Relaxed structures from a DFT study of chain-C6 adsorbed on Si-terminated MnP-type RhSi(011) (axes b < a < c)

They can include metastable forms and reference structures, such as a clean host or a free molecule. Learned potentials proposed many of the starting structures, and made any amorphous part.

A slab (C6Rh48Si48), relaxed in rev-vdW-DF2 with the first 48 atoms held:
102
Lattice="13.2151 0 0 -5.5688 11.9845 0 0 0 22.5" pbc="T T F"
Si 12.645 1.027 6
Si 5.431 1.414 6
Si 7.949 4.023 6
Si 0.735 4.41 6
Si 3.253 7.019 6
Si 9.255 7.406 6
Si -1.443 10.016 6
Si 4.559 10.403 6
Rh 10.353 0.718 6.726
Rh 1.421 2.201 6.726
Rh 5.657 3.714 6.726
Rh 9.94 5.197 6.726
Rh 0.961 6.71 6.726
Rh 5.244 8.194 6.726
Rh -3.735 9.707 6.726
Rh 0.548 11.19 6.726
Rh 3.475 0.243 6.992
Rh 7.711 1.756 6.992
Rh -1.221 3.239 6.992
Rh 3.015 4.752 6.992
Rh 7.298 6.235 6.992
Rh -1.681 7.748 6.992
Rh 2.602 9.231 6.992
Rh 6.838 10.744 6.992
Si 3.701 2.543 7.718
Si 9.702 2.93 7.718
Si -0.995 5.539 7.718
Si 5.006 5.926 7.718
Si 7.524 8.535 7.718
Si 0.31 8.922 7.718
Si 2.828 11.531 7.718
Si -4.386 11.918 7.718
Si 0.161 2.173 8.795
Si 6.162 2.559 8.795
Si 8.68 5.169 8.795
Si 1.466 5.556 8.795
Si 3.984 8.165 8.795
Si -3.23 8.552 8.795
Si -0.712 11.161 8.795
Si 5.289 11.548 8.795
Rh 6.848 0.35 9.521
Rh 11.084 1.863 9.521
Rh 2.152 3.346 9.521
Rh 6.388 4.859 9.521
Rh -2.544 6.343 9.521
Rh 1.692 7.856 9.521
Rh 5.975 9.339 9.521
Rh -3.004 10.852 9.521
Rh 4.224 1.395 9.734
Rh 8.436 2.92 9.725
Rh 3.743 5.919 9.726
Rh 8.043 7.387 9.732
Rh -0.95 8.912 9.723
Rh 3.351 10.387 9.731
Rh 7.567 11.911 9.731
Rh -0.476 4.396 9.771
Si 9.1 0.721 10.476
Si 1.929 1.086 10.471
Si 4.426 3.708 10.476
Si 10.448 4.071 10.485
Si -0.252 6.705 10.518
Si 5.749 7.071 10.481
Si 8.251 9.696 10.473
Si 1.051 10.069 10.49
Si 11.656 0.783 11.631
Si 5.613 0.454 11.677
Si 0.912 3.467 11.654
Si 7.004 3.776 11.663
Si 9.438 6.444 11.656
Si 2.269 6.81 11.662
Si 4.733 9.436 11.654
Si -2.386 9.772 11.659
Rh 3.004 4.578 12.245
Rh -1.684 7.56 12.235
Rh 6.829 10.564 12.243
Rh 3.299 0.167 12.252
Rh 7.689 1.56 12.283
Rh -1.383 3.119 12.318
Rh 7.136 6.154 12.255
Rh 2.437 9.168 12.251
Rh 4.125 11.611 12.448
Rh 0.697 1.174 12.475
Rh 5.001 2.639 12.494
Rh 9.232 4.133 12.465
Rh 4.525 7.153 12.494
Rh 8.83 8.626 12.488
Rh -0.176 10.148 12.505
Rh 0.31 5.603 12.566
Si 2.708 2.342 13.034
Si 5.232 4.945 13.033
Si 6.526 8.33 13.038
Si -4.168 10.939 13.027
Si -2.041 5.374 13.101
Si 1.826 11.317 13.078
Si 9.867 1.891 13.23
Si 0.555 7.994 13.226
C 11.222 2.24 14.374
C 0.803 6.76 14.522
C -1.195 2.741 15.23
C 0.669 5.783 15.326
C 0.247 4.646 15.814
C -0.41 3.567 15.875

A slab (C6Rh48Si48), relaxed in rev-vdW-DF2 with the first 48 atoms held:
102
Lattice="13.2151 0 0 -5.5688 11.9845 0 0 0 22.5" pbc="T T F"
Si 12.645 1.027 6
Si 5.431 1.414 6
Si 7.949 4.023 6
Si 0.735 4.41 6
Si 3.253 7.019 6
Si 9.255 7.406 6
Si -1.443 10.016 6
Si 4.559 10.403 6
Rh 10.353 0.718 6.726
Rh 1.421 2.201 6.726
Rh 5.657 3.714 6.726
Rh 9.94 5.197 6.726
Rh 0.961 6.71 6.726
Rh 5.244 8.194 6.726
Rh -3.735 9.707 6.726
Rh 0.548 11.19 6.726
Rh 3.475 0.243 6.992
Rh 7.711 1.756 6.992
Rh -1.221 3.239 6.992
Rh 3.015 4.752 6.992
Rh 7.298 6.235 6.992
Rh -1.681 7.748 6.992
Rh 2.602 9.231 6.992
Rh 6.838 10.744 6.992
Si 3.701 2.543 7.718
Si 9.702 2.93 7.718
Si -0.995 5.539 7.718
Si 5.006 5.926 7.718
Si 7.524 8.535 7.718
Si 0.31 8.922 7.718
Si 2.828 11.531 7.718
Si -4.386 11.918 7.718
Si 0.161 2.173 8.795
Si 6.162 2.559 8.795
Si 8.68 5.169 8.795
Si 1.466 5.556 8.795
Si 3.984 8.165 8.795
Si -3.23 8.552 8.795
Si -0.712 11.161 8.795
Si 5.289 11.548 8.795
Rh 6.848 0.35 9.521
Rh 11.084 1.863 9.521
Rh 2.152 3.346 9.521
Rh 6.388 4.859 9.521
Rh -2.544 6.343 9.521
Rh 1.692 7.856 9.521
Rh 5.975 9.339 9.521
Rh -3.004 10.852 9.521
Rh 4.23 1.409 9.749
Rh 8.438 2.921 9.735
Rh -0.473 4.391 9.734
Rh 8.053 7.387 9.737
Rh -0.957 8.912 9.722
Rh 3.355 10.382 9.713
Rh 7.565 11.908 9.731
Rh 3.755 5.943 9.754
Si 9.118 0.702 10.483
Si 1.925 1.081 10.476
Si 4.42 3.726 10.467
Si 10.443 4.08 10.479
Si -0.268 6.712 10.48
Si 5.763 7.094 10.463
Si 8.236 9.706 10.468
Si 1.062 10.059 10.464
Si 9.427 6.442 11.65
Si 5.613 0.409 11.661
Si 11.681 0.783 11.663
Si 0.881 3.431 11.658
Si 6.949 3.79 11.681
Si 2.248 6.795 11.722
Si 4.763 9.404 11.671
Si -2.394 9.768 11.663
Rh 3.3 0.154 12.249
Rh 2.97 4.537 12.224
Rh 7.121 6.149 12.206
Rh -1.698 7.549 12.235
Rh 2.457 9.142 12.185
Rh 7.683 1.557 12.251
Rh -1.417 3.151 12.261
Rh 6.821 10.565 12.258
Rh 0.693 1.147 12.491
Rh 4.989 2.588 12.463
Rh 9.202 4.155 12.484
Rh 0.287 5.61 12.455
Rh 4.536 7.072 12.49
Rh 8.821 8.616 12.46
Rh -0.174 10.107 12.453
Rh 4.129 11.605 12.494
Si 9.902 1.933 13.035
Si -4.166 10.917 13.043
Si 2.669 2.324 13.055
Si -2.005 5.339 13.061
Si 1.826 11.271 13.051
Si 6.574 8.406 13.238
Si 5.043 4.724 13.341
Si 0.478 7.928 13.294
C 5.989 6.121 13.953
C 5.65 7.387 14.527
C 1.066 7.862 15.01
C 4.599 7.594 15.405
C 2.142 7.803 15.636
C 3.458 7.738 15.867

A slab (C6Rh48Si48), relaxed in rev-vdW-DF2 with the first 48 atoms held:
102
Lattice="13.2151 0 0 -5.5688 11.9845 0 0 0 22.5" pbc="T T F"
Si 12.645 1.027 6
Si 5.431 1.414 6
Si 7.949 4.023 6
Si 0.735 4.41 6
Si 3.253 7.019 6
Si 9.255 7.406 6
Si -1.443 10.016 6
Si 4.559 10.403 6
Rh 10.353 0.718 6.726
Rh 1.421 2.201 6.726
Rh 5.657 3.714 6.726
Rh 9.94 5.197 6.726
Rh 0.961 6.71 6.726
Rh 5.244 8.194 6.726
Rh -3.735 9.707 6.726
Rh 0.548 11.19 6.726
Rh 3.475 0.243 6.992
Rh 7.711 1.756 6.992
Rh -1.221 3.239 6.992
Rh 3.015 4.752 6.992
Rh 7.298 6.235 6.992
Rh -1.681 7.748 6.992
Rh 2.602 9.231 6.992
Rh 6.838 10.744 6.992
Si 3.701 2.543 7.718
Si 9.702 2.93 7.718
Si -0.995 5.539 7.718
Si 5.006 5.926 7.718
Si 7.524 8.535 7.718
Si 0.31 8.922 7.718
Si 2.828 11.531 7.718
Si -4.386 11.918 7.718
Si 0.161 2.173 8.795
Si 6.162 2.559 8.795
Si 8.68 5.169 8.795
Si 1.466 5.556 8.795
Si 3.984 8.165 8.795
Si -3.23 8.552 8.795
Si -0.712 11.161 8.795
Si 5.289 11.548 8.795
Rh 6.848 0.35 9.521
Rh 11.084 1.863 9.521
Rh 2.152 3.346 9.521
Rh 6.388 4.859 9.521
Rh -2.544 6.343 9.521
Rh 1.692 7.856 9.521
Rh 5.975 9.339 9.521
Rh -3.004 10.852 9.521
Rh 4.229 1.393 9.728
Rh 8.437 2.925 9.747
Rh -0.469 4.391 9.729
Rh 3.745 5.914 9.734
Rh 8.047 7.386 9.727
Rh -0.941 8.929 9.747
Rh 7.562 11.909 9.713
Rh 3.363 10.405 9.755
Si 9.125 0.731 10.475
Si 1.939 1.067 10.471
Si 4.431 3.696 10.478
Si 10.463 4.076 10.463
Si -0.268 6.703 10.475
Si 5.754 7.074 10.478
Si 8.261 9.701 10.475
Si 1.067 10.074 10.484
Si 5.647 0.416 11.691
Si 11.65 0.795 11.654
Si 0.923 3.431 11.665
Si 7.002 3.761 11.657
Si 9.436 6.461 11.664
Si 2.307 6.75 11.661
Si 4.725 9.421 11.668
Si -2.451 9.793 11.706
Rh 3.311 0.147 12.243
Rh -1.375 3.16 12.24
Rh 7.131 6.145 12.241
Rh 2.417 9.107 12.243
Rh 6.806 10.549 12.165
Rh 7.728 1.55 12.261
Rh 3.011 4.54 12.258
Rh -1.687 7.569 12.25
Rh 0.691 1.128 12.437
Rh 5.019 2.609 12.488
Rh 9.226 4.16 12.455
Rh 0.311 5.611 12.484
Rh 4.536 7.137 12.496
Rh 8.821 8.627 12.482
Rh -0.192 10.122 12.494
Rh 4.088 11.588 12.482
Si 5.239 4.919 13.037
Si -1.994 5.329 13.039
Si 2.702 2.287 13.051
Si 0.541 7.896 13.06
Si 6.532 8.338 13.057
Si 9.981 2.039 13.204
Si -4.178 10.932 13.288
Si 1.741 11.101 13.332
C 8.28 0.448 14.029
C 9.578 0.745 14.518
C -4.783 11.12 15.008
C 10.51 0.174 15.379
C 7.36 11.448 15.561
C 6.09 11.839 15.73

A slab (C6Rh48Si48), relaxed in rev-vdW-DF2 with the first 48 atoms held:
102
Lattice="13.2151 0 0 -5.5688 11.9845 0 0 0 22.5" pbc="T T F"
Si 12.645 1.027 6
Si 5.431 1.414 6
Si 7.949 4.023 6
Si 0.735 4.41 6
Si 3.253 7.019 6
Si 9.255 7.406 6
Si -1.443 10.016 6
Si 4.559 10.403 6
Rh 10.353 0.718 6.726
Rh 1.421 2.201 6.726
Rh 5.657 3.714 6.726
Rh 9.94 5.197 6.726
Rh 0.961 6.71 6.726
Rh 5.244 8.194 6.726
Rh -3.735 9.707 6.726
Rh 0.548 11.19 6.726
Rh 3.475 0.243 6.992
Rh 7.711 1.756 6.992
Rh -1.221 3.239 6.992
Rh 3.015 4.752 6.992
Rh 7.298 6.235 6.992
Rh -1.681 7.748 6.992
Rh 2.602 9.231 6.992
Rh 6.838 10.744 6.992
Si 3.701 2.543 7.718
Si 9.702 2.93 7.718
Si -0.995 5.539 7.718
Si 5.006 5.926 7.718
Si 7.524 8.535 7.718
Si 0.31 8.922 7.718
Si 2.828 11.531 7.718
Si -4.386 11.918 7.718
Si 0.161 2.173 8.795
Si 6.162 2.559 8.795
Si 8.68 5.169 8.795
Si 1.466 5.556 8.795
Si 3.984 8.165 8.795
Si -3.23 8.552 8.795
Si -0.712 11.161 8.795
Si 5.289 11.548 8.795
Rh 6.848 0.35 9.521
Rh 11.084 1.863 9.521
Rh 2.152 3.346 9.521
Rh 6.388 4.859 9.521
Rh -2.544 6.343 9.521
Rh 1.692 7.856 9.521
Rh 5.975 9.339 9.521
Rh -3.004 10.852 9.521
Rh 4.23 1.389 9.717
Rh -0.467 4.393 9.738
Rh 3.745 5.918 9.719
Rh 8.046 7.389 9.73
Rh -0.947 8.917 9.736
Rh 3.368 10.401 9.749
Rh 7.568 11.914 9.732
Rh 8.436 2.918 9.773
Si 9.116 0.728 10.487
Si 1.928 1.094 10.485
Si 4.422 3.704 10.451
Si 10.475 4.072 10.472
Si -0.263 6.7 10.483
Si 5.756 7.067 10.48
Si 8.251 9.699 10.488
Si 1.068 10.07 10.47
Si 5.658 0.418 11.663
Si 11.673 0.818 11.685
Si 0.973 3.433 11.709
Si 7.012 3.778 11.665
Si 9.445 6.478 11.666
Si 2.319 6.762 11.66
Si 4.737 9.415 11.661
Si -2.404 9.779 11.656
Rh 3.309 0.163 12.197
Rh 3.03 4.559 12.216
Rh 2.427 9.118 12.236
Rh 6.826 10.576 12.247
Rh -1.343 3.167 12.283
Rh 7.146 6.148 12.256
Rh -1.674 7.574 12.263
Rh 7.728 1.572 12.352
Rh 5.024 2.602 12.412
Rh 0.718 1.174 12.497
Rh 9.244 4.165 12.454
Rh 0.327 5.622 12.496
Rh 4.552 7.145 12.504
Rh 8.837 8.645 12.518
Rh -0.173 10.13 12.465
Rh 4.105 11.593 12.455
Si 5.225 4.912 13.039
Si -1.98 5.352 13.045
Si 6.542 8.327 13.043
Si 0.557 7.918 13.063
Si -4.145 10.961 13.061
Si 1.796 11.182 13.236
Si 10.071 2.092 13.281
Si 2.726 2.33 13.272
C 9.018 0.855 14.043
C 7.74 0.534 14.528
C 3.365 2.215 14.988
C 6.82 1.097 15.403
C 4.427 1.889 15.557
C 5.684 1.461 15.742

A slab (C6Rh48Si48), relaxed in rev-vdW-DF2 with the first 48 atoms held:
102
Lattice="13.2151 0 0 -5.5688 11.9845 0 0 0 22.5" pbc="T T F"
Si 12.645 1.027 6
Si 5.431 1.414 6
Si 7.949 4.023 6
Si 0.735 4.41 6
Si 3.253 7.019 6
Si 9.255 7.406 6
Si -1.443 10.016 6
Si 4.559 10.403 6
Rh 10.353 0.718 6.726
Rh 1.421 2.201 6.726
Rh 5.657 3.714 6.726
Rh 9.94 5.197 6.726
Rh 0.961 6.71 6.726
Rh 5.244 8.194 6.726
Rh -3.735 9.707 6.726
Rh 0.548 11.19 6.726
Rh 3.475 0.243 6.992
Rh 7.711 1.756 6.992
Rh -1.221 3.239 6.992
Rh 3.015 4.752 6.992
Rh 7.298 6.235 6.992
Rh -1.681 7.748 6.992
Rh 2.602 9.231 6.992
Rh 6.838 10.744 6.992
Si 3.701 2.543 7.718
Si 9.702 2.93 7.718
Si -0.995 5.539 7.718
Si 5.006 5.926 7.718
Si 7.524 8.535 7.718
Si 0.31 8.922 7.718
Si 2.828 11.531 7.718
Si -4.386 11.918 7.718
Si 0.161 2.173 8.795
Si 6.162 2.559 8.795
Si 8.68 5.169 8.795
Si 1.466 5.556 8.795
Si 3.984 8.165 8.795
Si -3.23 8.552 8.795
Si -0.712 11.161 8.795
Si 5.289 11.548 8.795
Rh 6.848 0.35 9.521
Rh 11.084 1.863 9.521
Rh 2.152 3.346 9.521
Rh 6.388 4.859 9.521
Rh -2.544 6.343 9.521
Rh 1.692 7.856 9.521
Rh 5.975 9.339 9.521
Rh -3.004 10.852 9.521
Rh 4.228 1.403 9.741
Rh 8.439 2.921 9.732
Rh -0.472 4.391 9.731
Rh 3.744 5.932 9.729
Rh 8.049 7.383 9.738
Rh -0.955 8.915 9.719
Rh 3.354 10.381 9.72
Rh 7.567 11.91 9.736
Si 9.121 0.704 10.481
Si 1.928 1.087 10.483
Si 4.426 3.719 10.479
Si 10.442 4.078 10.486
Si -0.269 6.715 10.474
Si 5.759 7.082 10.463
Si 8.233 9.705 10.457
Si 1.062 10.06 10.478
Si 9.426 6.436 11.65
Si 5.618 0.428 11.666
Si 11.696 0.796 11.666
Si 0.909 3.439 11.66
Si 6.971 3.796 11.688
Si 2.257 6.801 11.712
Si 4.762 9.404 11.672
Si -2.377 9.779 11.662
Rh 3.001 4.55 12.219
Rh -1.694 7.559 12.23
Rh 2.452 9.153 12.216
Rh 3.308 0.162 12.253
Rh 7.697 1.567 12.254
Rh -1.403 3.16 12.265
Rh 7.092 6.155 12.265
Rh 6.827 10.577 12.263
Rh 0.298 5.612 12.436
Rh 8.82 8.612 12.436
Rh 0.711 1.164 12.503
Rh 5.001 2.603 12.481
Rh 9.213 4.166 12.503
Rh 4.545 7.102 12.46
Rh -0.166 10.12 12.473
Rh 4.141 11.613 12.49
Si 9.918 1.941 13.037
Si -4.152 10.923 13.033
Si 2.697 2.347 13.071
Si -1.991 5.351 13.059
Si 1.834 11.29 13.06
Si 5.192 4.822 13.255
Si 0.49 7.934 13.292
Si 6.571 8.461 13.261
C 6.137 6.88 14.015
C 5.285 6.01 14.722
C 1.022 7.596 14.991
C 4.304 6.352 15.626
C 1.973 7.174 15.677
C 3.171 6.681 16.014
